Relaxed structures: CuPd(110) on NaTaO3(001) (orthorhombic perovskite structure)

The metal film is strained to fit the substrate, and the learned potential PET-MAD placed it. DFT then relaxed the substrate's upper half and the film's two nearest planes, with the rest of the film rigid.

The interface (44 Cu, 24 Na, 72 O, 44 Pd and 24 Ta atoms), relaxed in r2SCAN+rVV10:
208
Lattice="5.5038 7.7425 0 -11.0076 7.7425 0 0 0 29.6644" pbc="T T F"
O -3.833 3.806 5.5
O 1.671 3.806 5.5
O -9.337 7.81 5.5
O -3.833 7.81 5.5
O 1.671 7.81 5.5
O -3.833 11.549 5.5
Na -8.124 5.808 6.002
Na -2.62 5.808 6.002
Na 2.884 5.808 6.002
O -5.712 5.808 6.092
O -0.208 5.808 6.092
O -5.712 13.551 6.092
Na -2.622 1.936 6.284
Na -8.126 9.679 6.284
Na -2.622 9.679 6.284
O -0.23 1.937 6.453
Ta -5.284 3.908 6.546
Ta 0.219 3.908 6.546
Ta -10.788 7.707 6.546
Ta -5.285 7.707 6.546
Ta 0.219 7.708 6.546
O -5.733 9.679 6.453
O -0.23 9.679 6.453
Ta -5.284 11.651 6.546
O -1.692 4.049 7.518
O -7.195 7.566 7.518
O -1.692 7.566 7.518
O 3.812 7.567 7.518
O -7.195 11.791 7.518
O -1.692 11.791 7.518
O -4.457 4.083 8.182
O 1.047 4.083 8.182
O -9.961 7.533 8.182
O -4.457 7.533 8.182
O 1.047 7.533 8.182
O -4.457 11.825 8.182
O -8.395 9.679 8.829
O -2.891 9.679 8.829
O 2.613 9.679 8.829
Ta -2.607 3.856 9.145
Ta -8.111 7.759 9.145
Ta -2.607 7.759 9.145
Ta 2.897 7.759 9.145
Ta -8.111 11.598 9.145
Ta -2.607 11.598 9.145
Na 0.255 1.936 9.333
Na -5.513 5.808 9.321
Na -0.009 5.808 9.321
Na -5.249 9.679 9.333
Na 0.255 9.679 9.333
Na -5.513 13.55 9.321
O -8.199 5.807 9.508
O -2.695 5.807 9.508
O 2.808 5.807 9.508
O -1.162 3.581 10.346
O -6.665 8.032 10.346
O -1.162 8.032 10.346
O 4.342 8.032 10.346
O -6.665 11.324 10.346
O -1.162 11.324 10.346
O -3.893 3.647 10.84
O 1.597 3.648 10.825
O -9.41 7.968 10.825
O -3.898 7.97 10.835
O 1.599 7.97 10.825
O -3.903 11.382 10.83
O -5.519 5.805 11.646
O -0.031 5.808 11.64
O -5.514 13.545 11.632
Na -8.235 5.81 11.827
Na -2.711 5.798 11.847
Na 2.743 5.812 11.827
Na -8.032 9.676 11.846
Na -2.526 1.933 11.875
Na -2.517 9.674 11.86
Ta -5.367 3.865 12.008
Ta 0.115 3.862 11.996
Ta -10.895 7.745 11.991
Ta -5.369 7.748 12.003
Ta 0.123 7.749 11.997
Ta -5.39 11.605 11.988
O -0.111 1.932 12.287
O -5.613 9.675 12.3
O -0.11 9.683 12.294
O -7.236 11.802 12.947
O -1.706 4.041 13.021
O -7.212 7.565 12.987
O -1.711 7.57 12.995
O 3.771 7.557 12.959
O -1.698 11.8 13.004
O 1.046 4.077 13.619
O -9.956 7.535 13.618
O -4.447 7.524 13.639
O 1.054 7.537 13.618
O -4.467 11.825 13.627
O -4.451 4.068 13.654
O -8.506 9.682 14.511
O -3.003 9.673 14.502
Ta -8.107 7.736 14.596
Ta -2.571 7.735 14.632
Ta 2.928 7.723 14.615
O 2.515 9.668 14.571
Ta -8.085 11.626 14.588
Ta -2.628 11.627 14.593
Na 0.189 1.924 14.73
Ta -2.576 3.874 14.666
Na -5.332 9.643 14.783
Na 0.171 9.718 14.773
Na -5.388 5.803 15.032
O -2.811 5.814 14.986
Na 0.159 5.796 14.987
O 2.64 5.799 14.971
Na -5.369 13.551 15.036
O -2.85 13.558 14.952
O 4.502 7.87 15.522
O -6.538 11.444 15.54
O -1.033 3.656 15.648
O -1.038 7.919 15.637
O -6.63 7.937 15.677
O -1.203 11.41 15.739
Cu -0.096 7.884 17.416
Cu -0.633 2.983 17.507
Pd -2.953 3.883 17.629
Pd 2.108 6.72 17.627
Pd -4.884 7.503 17.627
Pd 4.601 8.197 17.629
Cu -7.171 8.477 17.567
Cu 2.306 9.166 17.573
Pd -9.411 9.572 17.639
Pd -6.884 11.002 17.627
Cu -2.175 11.261 17.558
Cu 1.837 4.273 17.681
Pd -7.429 6.005 17.731
Cu -2.721 6.315 17.669
Cu -9.662 7.123 17.706
Pd -2.414 8.788 17.674
Cu -4.603 9.962 17.723
Pd -4.386 12.406 17.701
Cu -5.117 5.059 17.792
Pd -0.393 5.422 17.802
Pd 0.119 10.337 17.757
Cu -6.634 13.467 17.798
Pd -1.889 2.174 19.735
Pd 1.081 8.501 19.733
Cu 0.344 1.106 19.783
Cu -4.137 3.239 19.846
Pd 0.577 3.563 19.798
Cu -1.679 4.634 19.833
Pd 3.093 4.996 19.85
Cu -6.144 6.75 19.801
Pd -1.391 7.111 19.775
Cu 3.352 7.468 19.789
Pd -8.387 7.845 19.803
Cu -3.66 8.182 19.796
Pd -5.926 9.216 19.79
Cu -1.16 9.561 19.832
Cu -8.15 10.302 19.767
Pd -3.377 10.65 19.808
Cu -5.662 11.669 19.813
Pd -0.92 12.025 19.826
Cu -3.152 13.118 19.848
Pd -3.892 5.72 19.871
Cu 0.87 6.047 19.855
Pd -5.396 14.148 19.867
Cu -0.652 2.885 21.975
Pd -2.903 3.941 21.975
Cu 1.85 4.293 21.975
Cu -5.155 4.997 21.975
Pd -0.401 5.349 21.975
Pd -7.406 6.053 21.975
Cu -2.653 6.405 21.975
Pd 2.1 6.756 21.975
Cu -9.658 7.108 21.975
Pd -4.905 7.46 21.975
Cu -0.151 7.812 21.975
Pd 4.602 8.164 21.975
Cu -7.156 8.516 21.975
Pd -2.403 8.868 21.975
Cu 2.35 9.22 21.975
Pd -9.408 9.572 21.975
Cu -4.654 9.924 21.975
Pd 0.099 10.276 21.975
Pd -6.906 10.98 21.975
Cu -2.153 11.332 21.975
Pd -4.404 12.387 21.975
Cu -6.656 13.443 21.975
Cu 0.349 1.126 24.072
Pd -1.902 2.181 24.072
Cu -4.154 3.237 24.072
Pd 0.599 3.589 24.072
Cu -1.652 4.645 24.072
Pd 3.101 4.997 24.072
Pd -3.904 5.701 24.072
Cu 0.849 6.053 24.072
Cu -6.155 6.756 24.072
Pd -1.402 7.108 24.072
Cu 3.351 7.46 24.072
Pd -8.407 7.812 24.072
Cu -3.654 8.164 24.072
Pd 1.1 8.516 24.072
Pd -5.905 9.22 24.072
Cu -1.152 9.572 24.072
Cu -8.157 10.276 24.072
Pd -3.404 10.628 24.072
Cu -5.655 11.683 24.072
Pd -0.902 12.035 24.072
Cu -3.153 13.091 24.072
Pd -5.405 14.147 24.072

The substrate's slab alone (24 Na, 72 O and 24 Ta atoms), relaxed in r2SCAN+rVV10:
120
Lattice="5.5038 7.7425 0 -11.0076 7.7425 0 0 0 29.6644" pbc="T T F"
O -3.833 3.806 5.5
O 1.671 3.806 5.5
O -9.337 7.81 5.5
O -3.833 7.81 5.5
O 1.671 7.81 5.5
O -3.833 11.549 5.5
Na -8.124 5.808 6.002
Na -2.62 5.808 6.002
Na 2.884 5.808 6.002
O -5.712 5.808 6.092
O -0.208 5.808 6.092
O -5.712 13.551 6.092
Na -2.622 1.936 6.284
Na -8.126 9.679 6.284
Na -2.622 9.679 6.284
O -0.23 1.937 6.453
Ta -5.284 3.908 6.546
Ta 0.219 3.908 6.546
Ta -10.788 7.707 6.546
Ta -5.285 7.707 6.546
Ta 0.219 7.708 6.546
O -5.733 9.679 6.453
O -0.23 9.679 6.453
Ta -5.284 11.651 6.546
O -1.692 4.049 7.518
O -7.195 7.566 7.518
O -1.692 7.566 7.518
O 3.812 7.567 7.518
O -7.195 11.791 7.518
O -1.692 11.791 7.518
O -4.457 4.083 8.182
O 1.047 4.083 8.182
O -9.961 7.533 8.182
O -4.457 7.533 8.182
O 1.047 7.533 8.182
O -4.457 11.825 8.182
O -8.395 9.679 8.829
O -2.891 9.679 8.829
O 2.613 9.679 8.829
Ta -2.607 3.856 9.145
Ta -8.111 7.759 9.145
Ta -2.607 7.759 9.145
Ta 2.897 7.759 9.145
Ta -8.111 11.598 9.145
Ta -2.607 11.598 9.145
Na 0.255 1.936 9.333
Na -5.513 5.808 9.321
Na -0.009 5.808 9.321
Na -5.249 9.679 9.333
Na 0.255 9.679 9.333
Na -5.513 13.55 9.321
O -8.199 5.807 9.508
O -2.695 5.807 9.508
O 2.808 5.807 9.508
O -1.162 3.581 10.346
O -6.665 8.032 10.346
O -1.162 8.032 10.346
O 4.342 8.032 10.346
O -6.665 11.324 10.346
O -1.162 11.324 10.346
O -3.894 3.636 10.83
O 1.609 3.636 10.83
O -9.398 7.978 10.83
O -3.895 7.978 10.83
O 1.609 7.978 10.83
O -3.894 11.378 10.83
O -5.5 5.806 11.639
O 0.004 5.807 11.639
O -5.5 13.549 11.639
Na -2.504 1.935 11.806
Na -8.25 5.806 11.805
Na -2.746 5.806 11.805
Na 2.757 5.806 11.805
Na -8.008 9.678 11.806
Na -2.504 9.678 11.806
Ta -5.37 3.861 12.004
Ta 0.134 3.861 12.004
Ta -10.873 7.751 12.004
Ta -5.369 7.751 12.004
Ta 0.135 7.751 12.004
Ta -5.37 11.604 12.004
O -0.132 1.935 12.289
O -5.636 9.677 12.289
O -0.132 9.677 12.289
O -1.725 4.06 12.96
O -7.229 7.553 12.96
O -1.725 7.553 12.96
O 3.779 7.553 12.96
O -7.229 11.802 12.96
O -1.725 11.802 12.96
O -4.473 4.051 13.641
O 1.031 4.051 13.641
O -9.977 7.561 13.641
O -4.473 7.562 13.641
O 1.031 7.562 13.641
O -4.473 11.794 13.641
Ta -2.555 3.904 14.597
Ta -8.059 7.708 14.597
Ta -2.555 7.708 14.597
Ta 2.949 7.708 14.597
Ta -8.059 11.646 14.597
Ta -2.555 11.646 14.597
O -8.513 9.677 14.695
O -3.009 9.677 14.695
O 2.495 9.677 14.695
Na 0.106 1.935 14.867
Na -5.398 9.677 14.867
Na 0.106 9.677 14.867
O -2.974 5.806 15.042
O 2.53 5.806 15.042
O -2.974 13.549 15.042
Na -5.396 5.806 15.151
Na 0.108 5.806 15.151
Na -5.396 13.549 15.151
O -1.109 3.802 15.649
O -6.613 7.81 15.649
O -1.109 7.81 15.649
O 4.395 7.81 15.649
O -6.613 11.545 15.649
O -1.109 11.545 15.649

The strained film alone (44 Cu and 44 Pd atoms), relaxed in r2SCAN+rVV10:
88
Lattice="5.5038 7.7425 0 -11.0076 7.7425 0 0 0 29.6644" pbc="T T F"
Cu -0.636 2.604 17.79
Pd -2.888 3.659 17.79
Cu 1.866 4.012 17.79
Cu -5.139 4.715 17.79
Pd -0.386 5.067 17.79
Pd -7.391 5.771 17.79
Cu -2.637 6.123 17.79
Pd 2.116 6.475 17.79
Cu -9.642 6.827 17.79
Pd -4.889 7.178 17.79
Cu -0.136 7.531 17.79
Pd 4.618 7.882 17.79
Cu -7.14 8.235 17.79
Pd -2.387 8.586 17.79
Cu 2.366 8.939 17.79
Pd -9.392 9.29 17.79
Cu -4.639 9.642 17.79
Pd 0.115 9.994 17.79
Pd -6.89 10.698 17.79
Cu -2.137 11.05 17.79
Pd -4.388 12.105 17.79
Cu -6.64 13.162 17.79
Cu 0.365 0.842 19.939
Cu -4.138 2.954 19.939
Cu -1.636 4.361 19.939
Cu 0.865 5.769 19.939
Cu -6.139 6.473 19.939
Cu 3.367 7.177 19.939
Cu -3.638 7.881 19.939
Cu -1.136 9.288 19.939
Cu -8.141 9.992 19.939
Cu -5.639 11.4 19.939
Cu -3.137 12.808 19.939
Pd -1.887 1.897 19.951
Pd 0.615 3.305 19.951
Pd 3.117 4.713 19.951
Pd -3.888 5.417 19.951
Pd -1.386 6.824 19.951
Pd -8.391 7.528 19.951
Pd 1.115 8.232 19.951
Pd -5.889 8.936 19.951
Pd -3.388 10.344 19.951
Pd -0.886 11.751 19.951
Pd -5.389 13.863 19.951
Cu -0.635 2.601 22.113
Pd -2.887 3.657 22.113
Cu 1.867 4.009 22.113
Cu -5.138 4.713 22.113
Pd -0.385 5.065 22.113
Pd -7.39 5.769 22.113
Cu -2.636 6.121 22.113
Pd 2.117 6.473 22.113
Cu -9.641 6.825 22.113
Pd -4.888 7.177 22.113
Cu -0.135 7.528 22.113
Pd 4.619 7.88 22.113
Cu -7.14 8.232 22.113
Pd -2.386 8.584 22.113
Cu 2.367 8.936 22.113
Pd -9.391 9.288 22.113
Cu -4.638 9.64 22.113
Pd 0.115 9.992 22.113
Pd -6.889 10.696 22.113
Cu -2.136 11.048 22.113
Pd -4.388 12.104 22.113
Cu -6.639 13.159 22.113
Cu 0.366 0.842 24.21
Pd -1.886 1.898 24.21
Cu -4.138 2.953 24.21
Pd 0.616 3.305 24.21
Cu -1.636 4.361 24.21
Pd 3.118 4.713 24.21
Pd -3.887 5.417 24.21
Cu 0.866 5.769 24.21
Cu -6.139 6.473 24.21
Pd -1.386 6.825 24.21
Cu 3.368 7.177 24.21
Pd -8.39 7.529 24.21
Cu -3.637 7.88 24.21
Pd 1.116 8.232 24.21
Pd -5.889 8.936 24.21
Cu -1.135 9.288 24.21
Cu -8.14 9.992 24.21
Pd -3.387 10.344 24.21
Cu -5.638 11.4 24.21
Pd -0.885 11.752 24.21
Cu -3.137 12.807 24.21
Pd -5.388 13.863 24.21
